Relaxed crystal structures

Ba2AgS2I2 (I4/mmm), relaxed in r2SCAN+rVV10:
{"group": "I4/mmm", "cell": {"a": 4.92, "c": 18.224}, "sites": [["Ag", "2a", 0, 0, 0], ["Ba", "4e", 0, 0, 0.3859], ["S", "4c", 0, 0.5, 0], ["I", "4e", 0, 0, 0.1852]]}

Ba2AgO2I2 (I4/mmm), relaxed in r2SCAN+rVV10:
{"group": "I4/mmm", "cell": {"a": 4.357, "c": 19.255}, "sites": [["Ag", "2a", 0, 0, 0], ["Ba", "4e", 0, 0, 0.4085], ["O", "4c", 0, 0.5, 0], ["I", "4e", 0, 0, 0.1784]]}

Sr2AgO2I2 (I4/mmm), relaxed in r2SCAN+rVV10:
{"group": "I4/mmm", "cell": {"a": 4.224, "c": 19.163}, "sites": [["Ag", "2a", 0, 0, 0], ["Sr", "4e", 0, 0, 0.4143], ["O", "4c", 0, 0.5, 0], ["I", "4e", 0, 0, 0.1726]]}

AgZr2N2I2 (R-3m), relaxed in r2SCAN+rVV10:
{"group": "R-3m", "cell": {"a": 3.769, "c": 34.264}, "sites": [["Ag", "3a", 0, 0, 0], ["Zr", "6c", 0, 0, 0.2012], ["N", "6c", 0, 0, 0.1396], ["I", "6c", 0, 0, 0.3951]]}

La2AgN2I2 (I4/mmm), relaxed in r2SCAN+rVV10:
{"group": "I4/mmm", "cell": {"a": 4.205, "c": 19.571}, "sites": [["Ag", "2a", 0, 0, 0], ["La", "4e", 0, 0, 0.4198], ["N", "4c", 0, 0.5, 0], ["I", "4e", 0, 0, 0.1751]]}

AgWO2I2 (I-4m2), relaxed in r2SCAN+rVV10:
{"group": "I-4m2", "cell": {"a": 3.839, "c": 19.228}, "sites": [["W", "2a", 0, 0, 0], ["Ag", "2c", 0, 0.5, 0.25], ["O", "4f", 0, 0.5, 0.0005], ["I", "4e", 0, 0, 0.1454]]}

Ti4AgC2I (P-6m2), relaxed in r2SCAN+rVV10:
{"group": "P-6m2", "cell": {"a": 3.258, "c": 13.041}, "sites": [["Ag", "1e", "2/3", "1/3", 0], ["I", "1d", "1/3", "2/3", 0.5], ["Ti", "2h", "1/3", "2/3", 0.1705], ["C", "2g", 0, 0, 0.2517], ["Ti", "2i", "2/3", "1/3", 0.3303]]}

Sc4AgC2I (P-6m2), relaxed in r2SCAN+rVV10:
{"group": "P-6m2", "cell": {"a": 3.499, "c": 13.431}, "sites": [["Ag", "1e", "2/3", "1/3", 0], ["I", "1d", "1/3", "2/3", 0.5], ["Sc", "2h", "1/3", "2/3", 0.1556], ["C", "2g", 0, 0, 0.2495], ["Sc", "2i", "2/3", "1/3", 0.327]]}

Sc4AgC2I (P-6m2), relaxed in PBEsol:
{"group": "P-6m2", "cell": {"a": 3.463, "c": 13.37}, "sites": [["Ag", "1e", "2/3", "1/3", 0], ["I", "1d", "1/3", "2/3", 0.5], ["Sc", "2h", "1/3", "2/3", 0.1575], ["C", "2g", 0, 0, 0.2491], ["Sc", "2i", "2/3", "1/3", 0.3291]]}

Sc4AgC2I (R-3m), relaxed in r2SCAN+rVV10:
{"group": "R-3m", "cell": {"a": 3.498, "c": 40.574}, "sites": [["Ag", "3a", 0, 0, 0], ["I", "3b", 0, 0, 0.5], ["Sc", "6c", 0, 0, 0.3856], ["C", "6c", 0, 0, 0.2501], ["Sc", "6c", 0, 0, 0.1087]]}

Sc4AgC2I (P2/m), relaxed in r2SCAN+rVV10:
{"group": "P2/m", "cell": {"a": 5.96, "b": 3.466, "c": 7.205, "beta": 105.38}, "sites": [["Ag", "1a", 0, 0, 0], ["I", "1e", 0.5, 0.5, 0], ["C", "1g", 0.5, 0, 0.5], ["C", "1f", 0, 0.5, 0.5], ["Sc", "2m", 0.7858, 0, 0.3325], ["Sc", "2n", 0.2734, 0.5, 0.3313]]}

Lu4AgC2I (P-6m2), relaxed in r2SCAN+rVV10:
{"group": "P-6m2", "cell": {"a": 3.609, "c": 14.115}, "sites": [["Ag", "1e", "2/3", "1/3", 0], ["I", "1d", "1/3", "2/3", 0.5], ["Lu", "2h", "1/3", "2/3", 0.1523], ["C", "2g", 0, 0, 0.2525], ["Lu", "2i", "2/3", "1/3", 0.3299]]}

Sr2AgS2I2 (I4/mmm), relaxed in r2SCAN+rVV10:
{"group": "I4/mmm", "cell": {"a": 4.852, "c": 17.378}, "sites": [["Ag", "2a", 0, 0, 0], ["Sr", "4e", 0, 0, 0.3884], ["S", "4c", 0, 0.5, 0], ["I", "4e", 0, 0, 0.1879]]}
